Relaxed point defects in BaBeF4SiO2 (P21)

Each is one defect in a periodic cell, named by the atoms that it adds and removes. Nearby atoms may have rearranged, and its site needn't be the most stable one. Unless it was free, the lattice is the bulk crystal's, which may come from another functional.

One F vacancy (Ba16Be16F63O32Si16, charge +1), loosely relaxed in r2SCAN+rVV10:
143
Lattice="8.8504 -5.1522 -0.061 8.8504 5.1522 -0.061 2.3409 0 21.3848" pbc="T T T"
F 11.78 -1.094 0.255
F 2.932 -0.941 0.309
F 5.458 -1.07 0.945
F 14.311 -1.004 0.901
Ba 10.513 1.557 0.993
Ba 10.567 -3.591 1.055
F 8.186 -2.242 1.219
F 8.158 0.24 1.2
F 17.009 0.233 1.158
F 8.179 2.906 1.183
Be 3.996 -1.012 1.412
Be 12.842 -1.018 1.362
Be 8.414 -0.996 2.099
Be 8.425 4.142 2.087
F 12.565 0.258 2.21
Ba 14.979 1.58 2.231
F 12.54 2.883 2.219
F 12.659 -2.215 2.354
F 3.847 0.203 2.392
Ba 6.17 1.609 2.392
F 9.898 4.162 2.524
F 9.877 -0.985 2.564
F 7.358 -0.959 3.239
F 7.402 4.06 3.25
F 10.59 -3.588 3.77
F 10.209 1.579 3.786
F 8.026 -3.644 4.305
F 5.218 -2.253 4.574
Ba 2.706 -1.131 4.6
Ba 11.572 -0.808 4.588
F 14.067 0.343 4.556
F 7.721 1.484 4.658
Be 9.5 -3.549 4.851
F 14.172 -2.361 5.022
Be 9.237 1.589 5.006
F 4.975 0.312 5.439
Be 13.83 1.637 5.396
F 9.565 -2.23 5.637
Be 4.531 1.696 5.672
F 9.688 -4.767 5.782
Ba 16.2 -0.753 5.8
F 9.467 2.906 5.765
Ba 7.317 -1.063 5.861
F 9.551 0.377 5.89
F 12.39 1.639 5.859
F 12.104 -3.115 6.157
F 15.016 1.66 6.392
O 7.827 -3.992 8.378
O 14.721 -2.118 8.406
O 12.199 -1.323 8.428
O 7.793 1.198 8.363
O 10.353 -3.244 8.501
O 3.385 -1.372 8.466
O 9.63 -0.691 8.49
O 14.138 0.427 8.48
O 5.294 0.453 8.502
O 10.352 1.903 8.485
O 9.676 4.469 8.482
O 5.94 -2.058 8.556
Si 15.212 1.569 8.888
Si 9.29 -4.348 8.994
Si 10.749 -1.763 8.988
Si 13.661 -1.012 9.027
Si 9.267 0.814 8.968
Si 6.352 1.574 9.012
Si 10.773 3.378 8.979
Si 4.826 -0.994 9.091
O 15.31 1.564 10.497
O 9.218 -4.344 10.598
O 10.809 -1.745 10.593
O 13.672 -1.067 10.623
O 9.182 0.832 10.577
O 6.442 1.596 10.599
O 10.834 3.403 10.584
O 4.787 -0.963 10.686
Si 15.242 1.597 12.099
Si 9.281 -4.362 12.215
Si 10.765 -1.776 12.205
Si 9.281 0.799 12.195
Si 6.394 1.61 12.21
Si 10.78 3.375 12.197
Si 4.866 -0.973 12.327
Si 13.712 -0.986 12.264
O 14.092 0.559 12.592
O 10.382 -3.27 12.691
O 5.982 -2.088 12.679
O 14.829 -2.084 12.679
O 9.692 -0.675 12.682
O 5.257 0.563 12.698
O 16.675 1.198 12.715
O 10.398 1.876 12.665
O 9.705 4.467 12.692
O 12.239 -1.424 12.766
O 7.84 1.219 12.788
O 12.248 3.727 12.768
F 13.81 -0.855 14.715
F 4.978 -0.884 14.761
F 16.431 -0.653 15.107
F 7.593 -0.673 15.168
F 10.426 -2.198 15.424
Ba 12.764 1.701 15.437
F 10.428 2.95 15.424
Ba 12.756 -3.454 15.456
F 10.546 -4.825 15.59
F 10.559 0.328 15.6
Be 6.211 -0.861 15.722
Be 15.051 -0.849 15.667
Be 10.636 -1 16.371
Be 10.635 4.154 16.364
F 6.092 -2.184 16.538
F 14.943 -2.182 16.473
Ba 8.421 -3.587 16.673
F 5.93 0.326 16.701
F 14.774 0.326 16.658
Ba 8.424 1.561 16.683
F 12.064 -1.142 16.98
F 12.068 4.031 16.965
F 9.526 -1.02 17.462
F 9.53 4.127 17.46
F 12.719 -3.624 18.088
F 12.71 1.531 18.068
F 10.19 -3.604 18.727
F 10.182 1.546 18.739
Ba 5.091 -1.007 18.946
Ba 13.943 -1.042 18.888
F 7.455 -2.368 19.047
F 16.323 0.301 18.996
F 7.486 0.306 19.081
F 7.475 2.78 19.067
Be 11.653 -3.607 19.199
Be 11.653 1.545 19.18
Be 16.099 1.545 19.886
Be 7.24 1.546 19.974
F 11.895 -2.369 20.106
F 11.899 0.307 20.095
F 11.904 2.785 20.086
Ba 9.539 -1.036 20.196
F 3.039 0.31 20.175
Ba 9.538 4.13 20.194
F 5.774 1.548 20.431
F 14.651 1.54 20.406
F 17.198 1.553 20.973
F 8.29 1.556 21.109

One F vacancy (Ba16Be16F63O32Si16, charge -1), loosely relaxed in r2SCAN+rVV10:
143
Lattice="8.8504 -5.1522 -0.061 8.8504 5.1522 -0.061 2.3409 0 21.3848" pbc="T T T"
F 11.84 -1.084 0.267
F 3.007 -0.976 0.299
F 5.525 -1.093 0.949
F 14.365 -0.957 0.896
Ba 10.622 -3.599 1.099
Ba 10.596 1.55 1.097
F 8.26 -2.246 1.239
F 8.233 0.229 1.245
F 17.087 0.207 1.178
F 8.247 2.887 1.242
Be 4.063 -1.026 1.423
Be 12.906 -1.02 1.381
Be 8.505 -1.007 2.152
F 12.627 2.89 2.246
Be 8.505 4.128 2.151
F 12.731 -2.248 2.315
F 3.887 0.212 2.349
F 12.635 0.225 2.258
Ba 15.042 1.57 2.309
F 9.979 -1.016 2.581
Ba 6.227 1.568 2.614
F 9.985 4.16 2.563
F 7.461 -0.976 3.282
F 7.47 4.064 3.286
F 10.619 -3.604 3.766
F 10.417 1.577 3.774
F 8.079 -3.662 4.237
F 5.306 -2.251 4.606
F 14.166 0.34 4.57
F 7.949 1.534 4.63
Ba 11.755 -0.994 4.7
Ba 2.893 -0.94 4.742
Be 9.503 -3.563 4.842
F 14.252 -2.297 4.97
Be 9.469 1.599 4.998
F 5.29 0.369 5.081
Be 13.928 1.63 5.42
F 9.608 -2.251 5.626
F 9.669 2.929 5.748
F 9.683 -4.759 5.788
Ba 16.256 -0.888 5.916
F 9.732 0.356 5.853
F 12.497 1.625 5.888
F 12.342 -3.413 6.029
Ba 7.388 -0.971 5.976
Be 5.022 1.65 6.012
F 15.136 1.647 6.384
O 7.52 0.903 8.234
Si 5.94 1.58 8.22
O 7.791 -3.93 8.422
O 14.781 -1.838 8.432
O 12.147 -1.265 8.356
O 9.532 -0.717 8.446
O 9.965 1.918 8.44
O 12.074 3.464 8.379
O 10.339 -3.21 8.496
O 5.896 -1.979 8.516
O 13.995 0.624 8.489
O 9.624 4.522 8.479
O 4.768 0.397 8.579
Si 8.965 0.741 8.915
Si 15.163 1.659 8.889
Si 9.265 -4.296 8.997
Si 10.711 -1.708 8.955
Si 13.611 -0.877 8.969
Si 10.581 3.295 8.967
Si 4.613 -1.1 9.051
O 6.111 1.587 10.247
O 8.998 0.769 10.52
O 15.306 1.621 10.509
O 9.229 -4.283 10.605
O 10.753 -1.664 10.568
O 4.555 -1.35 10.636
O 13.452 -0.844 10.564
O 10.617 3.34 10.585
Si 6.044 1.519 11.812
Si 8.947 0.783 12.124
Si 15.228 1.618 12.106
Si 9.292 -4.262 12.213
Si 10.663 -1.642 12.177
Si 4.662 -1.116 12.224
Si 13.583 -0.945 12.162
Si 10.586 3.328 12.198
O 4.927 0.459 12.444
O 14.487 -2.231 12.514
O 9.477 -0.657 12.642
O 14.185 0.493 12.644
O 7.439 1.09 12.564
O 10.385 -3.161 12.69
O 5.844 -2.115 12.735
O 16.693 1.321 12.725
O 9.965 1.924 12.689
O 9.709 4.578 12.724
O 12.084 -1.142 12.773
O 12.101 3.489 12.782
F 13.829 -0.878 14.826
F 4.962 -0.754 14.818
F 7.606 -0.491 15.145
F 16.468 -0.679 15.172
Ba 12.834 -3.401 15.381
Ba 12.841 1.749 15.381
F 10.464 -2.178 15.488
F 10.476 2.965 15.472
F 10.647 -4.811 15.666
Be 6.241 -0.772 15.707
Be 15.082 -0.84 15.734
F 10.662 0.348 15.699
Be 10.685 -0.992 16.45
Be 10.716 4.155 16.42
F 6.197 -2.146 16.458
F 14.988 -2.156 16.579
Ba 8.484 -3.598 16.699
F 14.831 0.368 16.7
Ba 8.481 1.586 16.722
F 5.979 0.355 16.773
F 12.136 3.979 17.016
F 12.077 -1.183 17.102
F 9.53 -0.992 17.498
F 9.605 4.137 17.514
F 12.746 -3.653 18.069
F 12.743 1.518 18.073
F 10.233 -3.579 18.748
F 10.231 1.557 18.815
Ba 14.008 -1.034 18.932
Ba 5.158 -1.001 18.962
F 16.408 0.29 19.021
F 7.504 -2.382 19.055
F 7.544 2.774 19.137
Be 11.705 -3.609 19.196
F 7.554 0.303 19.159
Be 11.719 1.543 19.216
Be 16.169 1.534 19.913
F 11.962 -2.378 20.11
F 11.963 0.304 20.127
Be 7.287 1.543 20.052
F 11.988 2.781 20.116
F 3.082 0.303 20.173
Ba 9.599 -1.039 20.263
Ba 9.601 4.103 20.279
F 5.795 1.546 20.431
F 14.719 1.508 20.421
F 17.271 1.563 20.99
F 8.289 1.561 21.218

One F vacancy (Ba16Be16F63O32Si16, atomic moments summing to 0.4 μB), loosely relaxed in r2SCAN+rVV10:
143
Lattice="8.8504 -5.1522 -0.061 8.8504 5.1522 -0.061 2.3409 0 21.3848" pbc="T T T"
F 11.849 -1.089 0.269
F 3.015 -0.966 0.3
F 14.38 -0.973 0.905
F 5.538 -1.09 0.952
Ba 10.635 -3.597 1.095
Ba 10.592 1.543 1.057
F 8.266 -2.251 1.24
F 8.236 0.227 1.238
F 17.091 0.211 1.173
F 8.247 2.884 1.222
Be 4.074 -1.025 1.414
Be 12.916 -1.022 1.377
Be 8.504 -1.009 2.138
Be 8.505 4.124 2.122
F 12.641 0.235 2.244
F 12.627 2.882 2.231
F 12.74 -2.242 2.328
Ba 15.059 1.57 2.27
F 3.906 0.205 2.359
Ba 6.237 1.573 2.525
F 9.983 4.148 2.542
F 9.974 -1.012 2.584
F 7.454 -0.975 3.272
F 7.478 4.054 3.271
F 10.656 -3.606 3.781
F 10.37 1.574 3.783
F 8.103 -3.671 4.276
F 5.307 -2.257 4.583
Ba 11.723 -0.932 4.648
F 14.165 0.335 4.552
F 7.891 1.504 4.638
Ba 2.852 -1.047 4.659
Be 9.549 -3.568 4.856
F 14.265 -2.322 4.978
Be 9.408 1.584 5.002
F 5.178 0.34 5.228
Be 13.921 1.627 5.395
F 9.634 -2.254 5.644
F 9.737 -4.775 5.794
F 9.619 2.908 5.759
Ba 7.388 -1.009 5.924
Ba 16.268 -0.832 5.852
F 9.692 0.352 5.866
F 12.483 1.618 5.855
Be 4.891 1.681 5.909
F 12.322 -3.236 6.175
F 15.112 1.65 6.38
O 7.571 1.003 8.27
O 7.778 -3.942 8.405
O 14.664 -1.917 8.413
O 12.083 -1.23 8.365
O 12.076 3.56 8.36
O 10.327 -3.243 8.504
O 5.88 -1.99 8.506
O 9.481 -0.745 8.457
O 4.869 0.426 8.534
O 14.002 0.585 8.463
O 10.069 1.881 8.451
O 9.58 4.482 8.48
Si 6.051 1.581 8.63
Si 9.031 0.745 8.929
Si 15.151 1.643 8.873
Si 9.241 -4.326 8.998
Si 10.668 -1.735 8.962
Si 4.629 -1.075 9.039
Si 13.545 -0.878 8.971
Si 10.598 3.306 8.966
O 6.174 1.592 10.328
O 9.006 0.781 10.532
O 15.27 1.615 10.49
O 9.194 -4.315 10.603
O 10.728 -1.688 10.573
O 4.576 -1.23 10.63
O 13.455 -0.885 10.567
O 10.649 3.345 10.58
Si 6.102 1.553 11.922
Si 9.007 0.78 12.143
Si 15.207 1.626 12.091
Si 9.261 -4.296 12.215
Si 10.655 -1.683 12.186
Si 4.685 -1.073 12.238
Si 13.574 -0.93 12.179
Si 10.612 3.334 12.197
O 14.554 -2.168 12.518
O 4.97 0.503 12.474
O 14.12 0.537 12.62
O 7.508 1.129 12.602
O 10.359 -3.198 12.686
O 5.869 -2.084 12.696
O 9.489 -0.673 12.651
O 16.658 1.29 12.712
O 10.05 1.901 12.683
O 9.68 4.542 12.718
O 12.087 -1.204 12.771
O 12.12 3.542 12.773
F 13.827 -0.88 14.795
F 4.96 -0.762 14.788
F 16.456 -0.651 15.141
F 7.593 -0.478 15.103
Ba 12.816 -3.411 15.445
Ba 12.832 1.738 15.42
F 10.452 -2.183 15.471
F 10.472 2.959 15.462
F 10.625 -4.817 15.646
Be 6.241 -0.776 15.686
Be 15.079 -0.839 15.715
F 10.644 0.341 15.674
F 6.201 -2.148 16.436
Be 10.674 -0.995 16.43
Be 10.702 4.154 16.406
F 14.997 -2.158 16.555
Ba 8.474 -3.604 16.707
F 14.819 0.355 16.697
Ba 8.478 1.576 16.73
F 5.976 0.341 16.759
F 12.127 3.998 17.009
F 12.073 -1.181 17.08
F 9.527 -0.999 17.487
F 9.593 4.134 17.501
F 12.774 -3.642 18.107
F 12.757 1.526 18.086
F 10.25 -3.584 18.75
F 10.238 1.552 18.807
Ba 14.01 -1.038 18.935
Ba 5.161 -1.005 18.966
F 16.403 0.29 19.021
F 7.504 -2.38 19.057
F 7.552 0.301 19.149
F 7.544 2.775 19.128
Be 11.715 -3.609 19.219
Be 11.721 1.543 19.218
Be 16.17 1.535 19.911
Be 7.294 1.543 20.039
F 11.965 -2.377 20.132
F 11.967 0.303 20.128
F 11.987 2.782 20.12
Ba 9.602 -1.042 20.246
F 3.092 0.303 20.192
Ba 9.603 4.109 20.256
F 5.811 1.548 20.444
F 14.724 1.512 20.431
F 17.276 1.56 20.986
F 8.311 1.557 21.195
